Relaxed structures from a DFT study of these cases:
- MoCl5 adsorbed on a full inhibitor layer of butylphosphonic acid (bound by BuPO3H2 + OH* → PC4H10O3* + H2O; 4.5 per nm²) on hydroxylated monoclinic ZrO2(-111), with 4.5 bridging OH per nm²
- the reaction [C4H10O3P]H* + MoCl5 → [C4H10O3P]MoCl4* + HCl at a full inhibitor layer of butylphosphonic acid (bound by BuPO3H2 + OH* → PC4H10O3* + H2O; 4.5 per nm²) on hydroxylated monoclinic ZrO2(-111), with 4.5 bridging OH per nm²
- the reaction MoCl5 → MoCl4* + Cl* at a full inhibitor layer of butylphosphonic acid (bound by BuPO3H2 + OH* → PC4H10O3* + H2O; 4.5 per nm²) on hydroxylated monoclinic ZrO2(-111), with 4.5 bridging OH per nm²
- the reaction O-H* + MoCl5 → O-MoCl4* + HCl at a full inhibitor layer of butylphosphonic acid (bound by BuPO3H2 + OH* → PC4H10O3* + H2O; 4.5 per nm²) on hydroxylated monoclinic ZrO2(-111), with 4.5 bridging OH per nm²
- MoCl5 adsorbed on a full inhibitor layer of butylphosphonic acid (bound by BuPO3H2 + OH* → PC4H10O3* + H2O; 4.5 per nm²), less one molecule per cell, on hydroxylated monoclinic ZrO2(-111), with 4.5 bridging OH per nm²
- the reaction [C4H10O3P]H* + MoCl5 → [C4H10O3P]MoCl4* + HCl at a full inhibitor layer of butylphosphonic acid (bound by BuPO3H2 + OH* → PC4H10O3* + H2O; 4.5 per nm²), less one molecule per cell, on hydroxylated monoclinic ZrO2(-111), with 4.5 bridging OH per nm²
- the reaction O-H* + MoCl5 → O-MoCl4* + HCl at a full inhibitor layer of butylphosphonic acid (bound by BuPO3H2 + OH* → PC4H10O3* + H2O; 4.5 per nm²), less one molecule per cell, on hydroxylated monoclinic ZrO2(-111), with 4.5 bridging OH per nm²
- the reaction MoCl5 → MoCl4* + Cl* at a full inhibitor layer of butylphosphonic acid (bound by BuPO3H2 + OH* → PC4H10O3* + H2O; 4.5 per nm²), less one molecule per cell, on hydroxylated monoclinic ZrO2(-111), with 4.5 bridging OH per nm²

They can include metastable forms and reference structures, such as a clean host or a free molecule. Learned potentials proposed many of the starting structures, and made any amorphous part.

A slab (C20Cl5H57MoO88P5Zr36, net moment 1 μB), relaxed in r2SCAN+rVV10 with the first 45 atoms held:
212
Lattice="11.9703 0 0 -4.9808 11.1149 0 0 0 32.5" pbc="T T F"
H 0.136 2.003 6.001
H 6.455 5.707 6.001
H 0.808 9.414 6
H 7.439 2.711 6.131
H 1.79 6.416 6.131
H -3.862 10.115 6.135
O -0.314 2.757 6.399
O 6.005 6.461 6.4
O 0.357 10.167 6.4
O 7.946 3.331 6.665
O 2.297 7.037 6.664
O -3.355 10.739 6.665
O 10.665 0.424 7.316
O 5.014 4.129 7.315
O -0.636 7.834 7.316
O 4.149 0.677 7.63
O 8.146 0.699 7.563
Zr 9.684 2.355 7.648
O -1.501 4.382 7.631
O 2.496 4.404 7.561
Zr 4.033 6.059 7.648
O -3.155 8.109 7.562
O 4.819 8.087 7.63
Zr -1.617 9.764 7.648
Zr 3.741 2.632 8.046
Zr -1.91 6.337 8.046
Zr 4.411 10.042 8.046
Zr 6.226 0.108 8.101
Zr 0.575 3.813 8.1
Zr 6.894 7.518 8.101
O 1.751 2.014 8.175
O 8.07 5.719 8.178
O 2.42 9.424 8.178
Zr 0.501 0.4 8.405
Zr 6.821 4.106 8.405
Zr 1.17 7.811 8.405
O 5.89 2.14 8.743
O 0.24 5.845 8.743
O 6.559 9.55 8.743
O -0.659 2.231 9.026
O 5.661 5.936 9.027
O 0.01 9.641 9.027
O 8.57 3.07 9.241
O 2.919 6.775 9.241
O -2.731 10.48 9.241
O 3.812 3.034 9.989
O -1.847 6.723 9.991
O 4.472 10.433 9.976
O 6.682 0.199 10.323
O 1.024 3.908 10.315
O 7.354 7.6 10.319
O 0.234 0.304 10.537
O 6.571 4.03 10.546
O 0.911 7.723 10.542
Zr 5.539 2.049 10.876
Zr -0.107 5.756 10.891
Zr 6.22 9.444 10.864
O 4.251 0.468 11.022
O -1.411 4.169 11.03
O 4.91 7.867 11.02
Zr -0.276 2.338 11.125
Zr 8.622 3.556 11.246
Zr 6.06 6.057 11.163
Zr 0.405 9.746 11.156
Zr -2.669 10.948 11.237
Zr 2.969 7.249 11.258
O 9.743 1.735 11.426
O 4.11 5.444 11.438
O -1.54 9.146 11.414
Zr 8.441 0.147 11.571
Zr 2.799 3.876 11.584
Zr -2.828 7.556 11.605
O 1.806 1.877 11.782
O 8.125 5.582 11.876
O 2.452 9.27 11.863
O 7.303 2.011 12.103
O 1.665 5.691 12.09
O -3.971 9.382 12.079
O 5.134 10.243 12.432
O 4.539 2.91 12.493
O -1.113 6.609 12.5
O -0.18 2.82 13.157
O 6.149 6.558 13.193
O 0.441 10.203 13.195
O 8.946 3.683 13.439
O -2.299 11.102 13.416
O 3.302 7.351 13.47
O 8.073 0.061 13.673
O 2.46 3.743 13.701
O -3.176 7.503 13.726
O 0.155 0.176 13.834
Zr 1.474 1.723 13.854
Zr 7.877 5.507 13.998
Zr 2.185 9.165 13.998
O 0.892 7.57 14.197
Zr -3.619 9.53 14.248
Zr 7.687 2.078 14.252
O 6.559 3.935 14.259
Zr 2.046 5.746 14.319
Zr 5.192 10.751 14.424
Zr 4.604 3.396 14.496
Zr -1.091 7.06 14.58
O 5.769 1.502 14.686
Zr -1.314 3.622 14.688
O 0.125 5.079 14.655
Zr 5.018 7.377 14.723
O 6.465 8.927 14.702
O 9.705 1.649 14.772
Zr -0.58 10.946 14.799
O 4.125 5.361 14.892
O -1.61 9.097 14.981
O 3.214 1.756 15.093
O -2.356 5.452 15.086
O 3.945 9.185 15.093
O 1.136 9.994 15.66
O 0.53 2.022 15.777
O 6.898 6.286 15.781
H 3.076 1.695 16.047
O -3.496 10.792 16.083
O 7.991 2.816 16.425
O 1.966 6.159 16.394
O 11.003 0.04 16.489
H 1.504 10.341 16.477
P 0.428 0.68 16.575
O -0.437 7.001 16.677
O 4.785 3.057 16.813
O 10.418 3.448 16.842
O 4.984 7.262 16.899
O 4.243 0.537 17
P 6.258 6.481 17.168
H 10.011 0.79 17.332
H 7.003 1.954 17.255
P 0.771 6.351 17.33
P 9.16 2.811 17.435
H 5.487 4.409 17.41
H -0.335 4.461 17.533
P 4.909 1.75 17.63
H 2.411 8.781 17.63
H 7.424 8.377 17.752
O 6.422 1.425 17.884
O 9.427 1.361 17.944
O 6.012 5.12 17.889
O 0.375 4.966 17.991
H 0.731 9.182 17.997
H 8.344 6.958 18.231
C 7.342 7.401 18.244
C 0.753 1.144 18.268
H 1.805 1.435 18.293
C 1.644 8.746 18.413
H 0.169 2.05 18.459
H 8.646 4.762 18.563
C 1.362 7.282 18.745
C 8.684 3.72 18.891
H 3.245 2.55 19.066
H 7.658 3.435 19.133
H 2.262 6.764 19.087
H -3.912 10.305 19.114
C 0.471 0.084 19.324
C 4.19 2.033 19.252
H 2.161 10.636 19.275
H 6.409 10.895 19.269
H 4.219 9.238 19.373
H 0.61 7.186 19.533
H 5.698 7.58 19.644
C 2.11 9.591 19.595
H 3.946 1.058 19.687
H 5.588 3.633 19.664
C 6.792 7.545 19.672
H -1.334 3.683 19.857
C 9.579 3.572 20.126
H 2.629 4.363 20.059
H 7.105 8.512 20.072
Cl -1.572 8.964 20.11
C 5.051 2.856 20.214
H 6.95 5.473 20.242
C 3.46 9.178 20.158
H 4.021 5.423 20.264
H 9.804 1.438 20.41
H 1.348 9.563 20.386
H 3.454 8.151 20.537
C 7.241 6.452 20.633
C 0.785 0.609 20.721
H 5.806 2.2 20.655
H 8.337 6.454 20.685
H 1.86 0.807 20.801
H 0.289 1.577 20.847
H 9.354 4.421 20.779
C 3.385 4.694 20.776
C 9.362 2.291 20.93
H 8.287 2.082 20.985
H 3.768 9.832 20.977
C 4.229 3.538 21.308
H 2.859 5.208 21.583
H 3.588 2.801 21.805
H -4.107 9.823 21.756
H 6.269 10.574 21.773
C -4.628 10.78 21.831
Cl -0.861 6.369 21.884
H 5.566 6.584 22.002
C 6.657 6.644 22.026
H 4.914 3.916 22.073
Mo -0.773 8.661 22.177
C 9.927 2.414 22.339
H -0.98 2.666 22.321
H 6.924 7.622 22.434
Cl -0.695 10.955 22.482
H 7.021 5.883 22.72
H 0.567 0.08 22.817
H 9.815 1.485 22.901
H 9.418 3.207 22.894
Cl 1.31 8.467 22.961
Cl -2.334 8.5 23.761

A slab (C20Cl5H57MoO88P5Zr36, net moment 1 μB), relaxed in r2SCAN+rVV10 with the first 45 atoms held:
212
Lattice="11.9703 0 0 -4.9808 11.1149 0 0 0 32.5" pbc="T T F"
H 0.136 2.003 6.001
H 6.455 5.707 6.001
H 0.808 9.414 6
H 7.439 2.711 6.131
H 1.79 6.416 6.131
H -3.862 10.115 6.135
O -0.314 2.757 6.399
O 6.005 6.461 6.4
O 0.357 10.167 6.4
O 7.946 3.331 6.665
O 2.297 7.037 6.664
O -3.355 10.739 6.665
O 10.665 0.424 7.316
O 5.014 4.129 7.315
O -0.636 7.834 7.316
O 4.149 0.677 7.63
O 8.146 0.699 7.563
Zr 9.684 2.355 7.648
O -1.501 4.382 7.631
O 2.496 4.404 7.561
Zr 4.033 6.059 7.648
O -3.155 8.109 7.562
O 4.819 8.087 7.63
Zr -1.617 9.764 7.648
Zr 3.741 2.632 8.046
Zr -1.91 6.337 8.046
Zr 4.411 10.042 8.046
Zr 6.226 0.108 8.101
Zr 0.575 3.813 8.1
Zr 6.894 7.518 8.101
O 1.751 2.014 8.175
O 8.07 5.719 8.178
O 2.42 9.424 8.178
Zr 0.501 0.4 8.405
Zr 6.821 4.106 8.405
Zr 1.17 7.811 8.405
O 5.89 2.14 8.743
O 0.24 5.845 8.743
O 6.559 9.55 8.743
O -0.659 2.231 9.026
O 5.661 5.936 9.027
O 0.01 9.641 9.027
O 8.57 3.07 9.241
O 2.919 6.775 9.241
O -2.731 10.48 9.241
O 3.813 3.032 9.987
O -1.845 6.727 9.989
O 4.469 10.437 9.978
O 6.683 0.195 10.324
O 1.024 3.904 10.314
O 7.353 7.604 10.316
O 0.234 0.308 10.537
O 6.568 4.026 10.547
O 0.914 7.726 10.541
Zr 5.544 2.046 10.878
Zr -0.106 5.755 10.884
Zr 6.217 9.447 10.864
O 4.25 0.467 11.018
O -1.407 4.171 11.038
O 4.907 7.868 11.011
Zr -0.277 2.34 11.14
Zr 0.407 9.746 11.149
Zr 8.622 3.553 11.245
Zr 6.059 6.055 11.158
Zr -2.672 10.956 11.237
Zr 2.972 7.25 11.258
O 9.748 1.735 11.429
O 4.108 5.441 11.443
O -1.54 9.153 11.422
Zr 8.443 0.146 11.582
Zr 2.797 3.867 11.578
Zr -2.835 7.565 11.595
O 1.796 1.877 11.799
O 8.13 5.585 11.86
O 2.454 9.269 11.873
O 7.314 2.002 12.098
O 1.66 5.691 12.083
O -3.971 9.389 12.073
O 5.137 10.246 12.436
O 4.52 2.887 12.486
O -1.105 6.627 12.491
O -0.181 2.822 13.19
O 6.151 6.571 13.173
O 0.459 10.217 13.188
O 8.961 3.7 13.431
O -2.3 11.109 13.425
O 3.302 7.349 13.466
O 8.071 0.054 13.697
O 2.456 3.75 13.693
O -3.178 7.5 13.714
O 0.165 0.173 13.852
Zr 1.465 1.734 13.89
Zr 7.873 5.498 13.979
Zr 2.195 9.169 14.008
O 6.54 3.915 14.136
O 0.911 7.582 14.212
Zr -3.618 9.524 14.249
Zr 7.692 2.086 14.27
Zr 2.044 5.738 14.297
Zr 5.199 10.746 14.437
Zr 4.61 3.404 14.484
Zr -1.092 7.06 14.547
O 0.091 5.107 14.637
O 5.78 1.45 14.668
Zr -1.343 3.64 14.709
Zr 5.027 7.366 14.721
O 6.475 8.907 14.695
Zr -0.59 10.961 14.746
O 9.726 1.644 14.754
O 4.121 5.361 14.893
O -1.59 9.095 14.961
O 3.223 1.795 15.093
O -2.372 5.492 15.11
O 3.953 9.167 15.094
O 6.792 6.182 15.704
O 1.091 9.945 15.777
O 0.596 1.962 15.863
H 3.176 1.617 16.055
O -3.504 10.703 16.108
O 8.069 3.044 16.233
H 0.712 9.198 16.27
O 1.947 6.013 16.374
O 10.994 0.024 16.475
P 0.439 0.607 16.618
O -0.313 7.194 16.661
O 5.008 3.041 16.753
O -1.509 3.474 16.864
O 5.085 7.34 16.946
H 6.574 0.281 17.042
O 4.155 0.622 17.001
P 6.316 6.478 17.141
H 9.948 0.864 17.249
P 9.112 2.889 17.338
P 0.809 6.402 17.32
H 5.603 4.405 17.435
P 5.076 1.714 17.536
H 8.579 6.758 17.504
H 7.736 8.29 17.526
O 6.522 1.085 17.605
H -0.428 4.581 17.569
O 9.324 1.419 17.819
O 6.032 5.167 17.935
C 7.707 7.272 17.934
O 0.228 5.135 18.061
H 2.267 8.044 18.12
C 0.713 0.916 18.366
H 1.797 0.937 18.517
H 8.579 4.822 18.463
H 0.328 1.919 18.58
H 2.763 2.956 18.618
C 1.671 7.274 18.622
C 8.597 3.782 18.793
H 0.321 9.669 18.792
H 2.402 6.525 18.942
H 7.559 3.519 19.003
H 7.407 9.995 19.017
H 5.965 10.983 19.083
C 4.671 2.105 19.238
H 3.913 4.123 19.216
H 2.807 9.84 19.268
C 7.041 10.993 19.273
C 3.527 3.113 19.389
H -2.421 8.55 19.418
H -2.073 6.838 19.47
C 7.811 7.277 19.454
H 4.422 1.148 19.711
H 5.574 2.471 19.737
H -1.447 3.634 19.797
H -0.117 7.371 19.831
C 0.869 7.837 19.799
C 0.733 9.36 19.762
H 7.525 6.301 19.859
C -2.735 7.608 19.885
H 7.111 8.004 19.874
H 6.922 0.04 20.031
C 2.057 10.07 20.029
C 9.457 3.633 20.051
H 0.983 3.907 20.181
H 9.427 1.499 20.373
Cl 4.488 7.106 20.535
H -0.001 9.666 20.516
H 9.297 4.528 20.665
H 1.364 7.559 20.737
C 0.295 0.154 20.753
C 2.878 3.027 20.764
H 2.49 2.013 20.907
C 9.116 2.408 20.896
C 1.75 4.031 20.948
H 2.115 5.059 20.86
H 0.105 1.214 20.951
H 8.026 2.341 20.997
H 2.461 9.767 21
H -3.629 11.097 20.99
C -2.567 7.683 21.394
H 5.344 10.596 21.449
H 3.646 3.168 21.533
H 6.59 9.353 21.492
H -1.528 7.866 21.674
C 6.402 10.417 21.655
H -3.172 8.489 21.819
H 1.276 3.932 21.927
Cl 6.186 4.713 21.861
H -2.882 6.75 21.871
H -1.14 2.586 22.219
C 9.744 2.482 22.281
Mo 4.89 6.484 22.627
H 6.578 10.623 22.712
H 9.363 3.348 22.83
H 9.527 1.589 22.87
Cl 3.645 8.261 23.414
Cl 3.613 5.066 23.779
Cl 6.659 7.24 23.762

A slab (C20Cl5H57MoO88P5Zr36, net moment 1 μB), relaxed in r2SCAN+rVV10 with the first 45 atoms held:
212
Lattice="11.9703 0 0 -4.9808 11.1149 0 0 0 32.5" pbc="T T F"
H 0.136 2.003 6.001
H 6.455 5.707 6.001
H 0.808 9.414 6
H 7.439 2.711 6.131
H 1.79 6.416 6.131
H -3.862 10.115 6.135
O -0.314 2.757 6.399
O 6.005 6.461 6.4
O 0.357 10.167 6.4
O 7.946 3.331 6.665
O 2.297 7.037 6.664
O -3.355 10.739 6.665
O 10.665 0.424 7.316
O 5.014 4.129 7.315
O -0.636 7.834 7.316
O 4.149 0.677 7.63
O 8.146 0.699 7.563
Zr 9.684 2.355 7.648
O -1.501 4.382 7.631
O 2.496 4.404 7.561
Zr 4.033 6.059 7.648
O -3.155 8.109 7.562
O 4.819 8.087 7.63
Zr -1.617 9.764 7.648
Zr 3.741 2.632 8.046
Zr -1.91 6.337 8.046
Zr 4.411 10.042 8.046
Zr 6.226 0.108 8.101
Zr 0.575 3.813 8.1
Zr 6.894 7.518 8.101
O 1.751 2.014 8.175
O 8.07 5.719 8.178
O 2.42 9.424 8.178
Zr 0.501 0.4 8.405
Zr 6.821 4.106 8.405
Zr 1.17 7.811 8.405
O 5.89 2.14 8.743
O 0.24 5.845 8.743
O 6.559 9.55 8.743
O -0.659 2.231 9.026
O 5.661 5.936 9.027
O 0.01 9.641 9.027
O 8.57 3.07 9.241
O 2.919 6.775 9.241
O -2.731 10.48 9.241
O 3.811 3.034 9.988
O -1.846 6.723 9.991
O 4.472 10.433 9.976
O 6.682 0.198 10.324
O 1.024 3.907 10.316
O 7.354 7.601 10.318
O 0.234 0.305 10.538
O 6.57 4.029 10.547
O 0.912 7.724 10.542
Zr 5.539 2.049 10.876
Zr -0.106 5.756 10.891
Zr 6.22 9.444 10.864
O 4.251 0.468 11.022
O -1.41 4.169 11.033
O 4.91 7.867 11.017
Zr -0.277 2.339 11.127
Zr 8.622 3.554 11.246
Zr 6.06 6.058 11.161
Zr 0.405 9.746 11.156
Zr -2.669 10.949 11.237
Zr 2.971 7.249 11.259
O 9.743 1.734 11.425
O 4.11 5.444 11.437
O -1.541 9.147 11.412
Zr 8.44 0.146 11.572
Zr 2.799 3.875 11.583
Zr -2.827 7.558 11.602
O 1.804 1.878 11.785
O 8.128 5.582 11.87
O 2.452 9.269 11.866
O 7.302 2.009 12.104
O 1.665 5.691 12.089
O -3.971 9.383 12.077
O 5.134 10.244 12.433
O 4.536 2.909 12.49
O -1.109 6.614 12.497
O -0.188 2.813 13.165
O 6.147 6.56 13.188
O 0.439 10.198 13.197
O 8.947 3.678 13.44
O -2.301 11.098 13.416
O 3.306 7.351 13.472
O 8.074 0.059 13.676
O 2.462 3.746 13.701
O -3.172 7.503 13.721
O 0.156 0.175 13.839
Zr 1.469 1.721 13.857
Zr 7.879 5.505 13.988
Zr 2.188 9.164 14
O 6.556 3.935 14.248
O 0.898 7.57 14.213
Zr -3.616 9.528 14.247
Zr 7.681 2.078 14.258
Zr 2.048 5.745 14.318
Zr 5.192 10.748 14.426
Zr 4.601 3.4 14.494
O 0.119 5.076 14.642
Zr -1.09 7.056 14.577
O 5.764 1.502 14.683
Zr -1.32 3.622 14.697
Zr 5.028 7.374 14.731
O 6.465 8.927 14.693
O 9.697 1.648 14.787
Zr -0.58 10.946 14.798
O 4.129 5.368 14.898
O -1.606 9.095 14.986
O 3.213 1.753 15.084
O -2.358 5.45 15.084
O 3.947 9.18 15.102
O 6.911 6.302 15.747
O 1.141 10.007 15.662
O 0.544 2.011 15.797
H 3.069 1.694 16.038
O -3.491 10.776 16.09
O 7.952 2.828 16.437
O 1.952 6.099 16.397
O 11.015 0.02 16.481
H 1.53 10.363 16.464
P 0.436 0.665 16.588
O -0.442 6.981 16.673
O 4.772 3.074 16.784
O 10.381 3.439 16.857
O 5.046 7.268 16.934
O 4.223 0.56 17.013
P 6.315 6.466 17.159
H 10.001 0.754 17.27
H 6.958 1.977 17.295
H 5.535 4.389 17.349
P 0.755 6.311 17.327
P 9.128 2.776 17.435
H 2.535 8.589 17.522
P 4.868 1.788 17.638
H -0.388 4.443 17.556
H 7.775 8.205 17.656
O 6.089 5.077 17.828
O 9.376 1.298 17.868
O 6.374 1.47 17.939
H 0.912 9.162 17.903
O 0.34 4.939 17.998
H 8.394 6.673 18.247
C 7.496 7.3 18.21
C 0.76 1.102 18.294
C 1.788 8.661 18.321
H 1.848 1.162 18.37
H 0.369 2.115 18.441
C 1.373 7.248 18.719
H 8.535 4.608 18.818
H 3.15 2.631 18.975
C 8.692 3.542 18.989
H 2.641 10.482 19.047
H 2.217 6.675 19.113
C 4.088 2.125 19.221
H -4.384 10.259 19.18
H 11.092 0.086 19.252
H 7.722 3.124 19.274
H 4.287 8.557 19.315
C 0.21 0.152 19.351
Cl -1.449 9.526 19.425
H 0.596 7.243 19.488
H 6.275 8.471 19.539
C 2.369 9.502 19.453
C 7.009 7.668 19.617
H 3.829 1.165 19.68
H 5.311 3.849 19.698
H -1.372 3.936 19.934
H 10.077 2.26 20.043
H 5.462 6.228 19.993
C 9.725 3.295 20.095
C 3.586 8.861 20.096
C 4.898 2.972 20.203
H 7.863 8.088 20.159
H 1.603 9.704 20.212
H 2.279 4.11 20.301
H 7.064 5.646 20.368
C 6.417 6.526 20.435
H 5.746 2.38 20.557
H 3.477 5.366 20.607
H 3.327 7.967 20.671
C 0.564 0.609 20.765
H 0.398 1.69 20.846
H 4.097 9.55 20.772
H 1.635 0.457 20.946
Cl -1.755 6.718 20.94
C 3.003 4.477 21.033
C 4.053 3.431 21.394
C 9.146 3.543 21.485
H 8.68 4.533 21.52
Mo -1.032 8.846 21.503
H 10.65 0.127 21.709
H 8.342 2.82 21.666
H 6.831 9.919 21.73
H 3.567 2.562 21.85
C 6.73 11.003 21.822
H 2.44 4.791 21.914
C 6.213 6.907 21.893
H 5.583 7.795 21.985
Cl -0.333 10.969 22.103
H 4.722 3.842 22.156
H -0.967 4.161 22.41
H 5.731 6.101 22.449
H 7.168 7.124 22.377
Cl 0.824 7.966 22.384
H 10.652 2.442 22.591
C 10.201 3.437 22.576
H 0.043 0.168 22.833
Cl -2.675 8.991 23.006
H 9.779 3.627 23.564

A slab (C20H57O88P5Zr36), relaxed in r2SCAN+rVV10 with the first 45 atoms held:
206
Lattice="11.9703 0 0 -4.9808 11.1149 0 0 0 30" pbc="T T F"
H 0.136 2.003 6.001
H 6.455 5.707 6.001
H 0.808 9.414 6
H 7.439 2.711 6.131
H 1.79 6.416 6.131
H -3.862 10.115 6.135
O -0.314 2.757 6.399
O 6.005 6.461 6.4
O 0.357 10.167 6.4
O 7.946 3.331 6.665
O 2.297 7.037 6.664
O -3.355 10.739 6.665
O 10.665 0.424 7.316
O 5.014 4.129 7.315
O -0.636 7.834 7.316
O 4.149 0.677 7.63
O 8.146 0.699 7.563
Zr 9.684 2.355 7.648
O -1.501 4.382 7.631
O 2.496 4.404 7.561
Zr 4.033 6.059 7.648
O -3.155 8.109 7.562
O 4.819 8.087 7.63
Zr -1.617 9.764 7.648
Zr 3.741 2.632 8.046
Zr -1.91 6.337 8.046
Zr 4.411 10.042 8.046
Zr 6.226 0.108 8.101
Zr 0.575 3.813 8.1
Zr 6.894 7.518 8.101
O 1.751 2.014 8.175
O 8.07 5.719 8.178
O 2.42 9.424 8.178
Zr 0.501 0.4 8.405
Zr 6.821 4.106 8.405
Zr 1.17 7.811 8.405
O 5.89 2.14 8.743
O 0.24 5.845 8.743
O 6.559 9.55 8.743
O -0.659 2.231 9.026
O 5.661 5.936 9.027
O 0.01 9.641 9.027
O 8.57 3.07 9.241
O 2.919 6.775 9.241
O -2.731 10.48 9.241
O 3.812 3.033 9.989
O -1.846 6.725 9.99
O 4.472 10.434 9.976
O 6.682 0.199 10.324
O 1.025 3.908 10.315
O 7.353 7.602 10.319
O 0.234 0.305 10.537
O 6.57 4.028 10.546
O 0.912 7.723 10.543
Zr 5.539 2.049 10.876
Zr -0.107 5.756 10.891
Zr 6.219 9.445 10.864
O 4.251 0.468 11.023
O -1.411 4.169 11.028
O 4.908 7.867 11.017
Zr -0.276 2.338 11.124
Zr 8.623 3.555 11.245
Zr 6.058 6.058 11.161
Zr 0.406 9.746 11.157
Zr -2.668 10.95 11.237
Zr 2.969 7.249 11.261
O 9.743 1.734 11.426
O 4.109 5.444 11.437
O -1.54 9.147 11.416
Zr 8.441 0.145 11.573
Zr 2.798 3.876 11.586
Zr -2.829 7.558 11.601
O 1.806 1.878 11.784
O 8.124 5.583 11.87
O 2.452 9.268 11.866
O 7.303 2.008 12.104
O 1.664 5.69 12.093
O -3.971 9.386 12.077
O 5.134 10.243 12.434
O 4.54 2.912 12.493
O -1.116 6.605 12.496
O -0.178 2.824 13.156
O 6.142 6.559 13.19
O 0.444 10.204 13.197
O 8.945 3.681 13.435
O -2.3 11.105 13.416
O 3.305 7.35 13.475
O 8.074 0.058 13.677
O 2.464 3.747 13.703
O -3.179 7.505 13.719
O 0.153 0.179 13.833
Zr 1.475 1.724 13.858
Zr 7.877 5.507 13.988
Zr 2.187 9.162 14.003
O 0.889 7.569 14.186
Zr -3.62 9.533 14.244
Zr 7.685 2.077 14.252
O 6.56 3.933 14.258
Zr 2.046 5.749 14.325
Zr 5.192 10.75 14.429
Zr 4.605 3.396 14.496
Zr -1.095 7.064 14.572
O 5.767 1.5 14.679
Zr -1.315 3.623 14.682
O 0.128 5.079 14.665
Zr 5.024 7.374 14.734
O 6.465 8.929 14.7
O 9.702 1.651 14.775
Zr -0.579 10.945 14.799
O 4.124 5.363 14.909
O -1.616 9.099 14.975
O 3.214 1.76 15.096
O -2.357 5.453 15.076
O 3.947 9.181 15.102
O 6.897 6.293 15.75
O 1.129 9.982 15.663
O 0.527 2.024 15.779
H 3.081 1.689 16.051
O -3.496 10.797 16.084
O 7.984 2.816 16.441
O 1.962 6.205 16.4
O 11.003 0.043 16.493
H 1.471 10.277 16.511
P 0.428 0.683 16.58
O -0.457 7.009 16.667
O 4.805 3.049 16.811
O 10.41 3.452 16.831
O 5.034 7.273 16.933
O 4.246 0.536 16.996
P 6.301 6.471 17.16
H 10.01 0.79 17.344
H 7.018 1.93 17.264
P 0.752 6.365 17.323
P 9.16 2.813 17.438
H 5.539 4.387 17.372
H -0.335 4.46 17.488
P 4.924 1.742 17.626
H 7.734 8.234 17.626
H 2.37 8.757 17.654
O 6.076 5.091 17.848
O 6.431 1.398 17.884
O 9.432 1.366 17.956
O 0.37 4.963 17.956
H 8.412 6.709 18.149
H 0.738 9.239 18.142
C 7.501 7.316 18.179
C 0.755 1.157 18.272
H 1.807 1.447 18.291
H 0.174 2.067 18.45
C 1.647 8.732 18.478
H 8.632 4.747 18.642
C 1.294 7.275 18.771
C 8.752 3.701 18.931
H 3.257 2.524 19.077
H 4.298 9.145 19.105
H 2.157 6.723 19.156
H -3.889 10.343 19.173
C 0.47 0.114 19.343
C 4.211 2.02 19.252
H 7.779 3.357 19.287
H 6.416 10.903 19.268
H 2.253 10.546 19.436
H 0.5 7.208 19.521
H -1.152 3.754 19.574
C 7.098 7.66 19.619
H 6.395 8.496 19.601
H 3.987 1.039 19.682
H 5.411 3.759 19.709
C 2.245 9.477 19.67
C 9.832 3.55 20.004
H 5.511 6.274 20.042
C 3.666 9.033 19.99
H 7.997 8.03 20.125
C 5.067 2.85 20.21
H 7.101 5.625 20.348
H 3.711 7.984 20.295
H 9.849 2.512 20.351
C 6.494 6.53 20.446
H 5.96 2.274 20.471
H 1.599 9.351 20.548
H 2.385 3.795 20.603
C 0.728 0.669 20.742
H 3.536 5.123 20.732
H 1.78 0.963 20.826
H -2.378 5.522 20.822
H 4.098 9.63 20.797
H 0.147 1.59 20.867
C 3.169 4.222 21.232
C 9.627 4.488 21.187
C 4.312 3.242 21.48
H 8.652 4.293 21.65
H -0.261 4.56 21.773
H -4.018 9.88 21.761
H 6.31 10.515 21.791
C -4.606 10.797 21.845
C 6.366 6.915 21.912
H 3.928 2.34 21.971
H 5.764 7.819 22.028
H 5.024 3.691 22.179
C -1.235 4.345 22.221
H 2.703 4.528 22.17
H 7.347 7.111 22.354
H 5.891 6.122 22.493
H -1.199 3.327 22.617
H 0.558 0.105 22.835
H -1.376 5.025 23.063
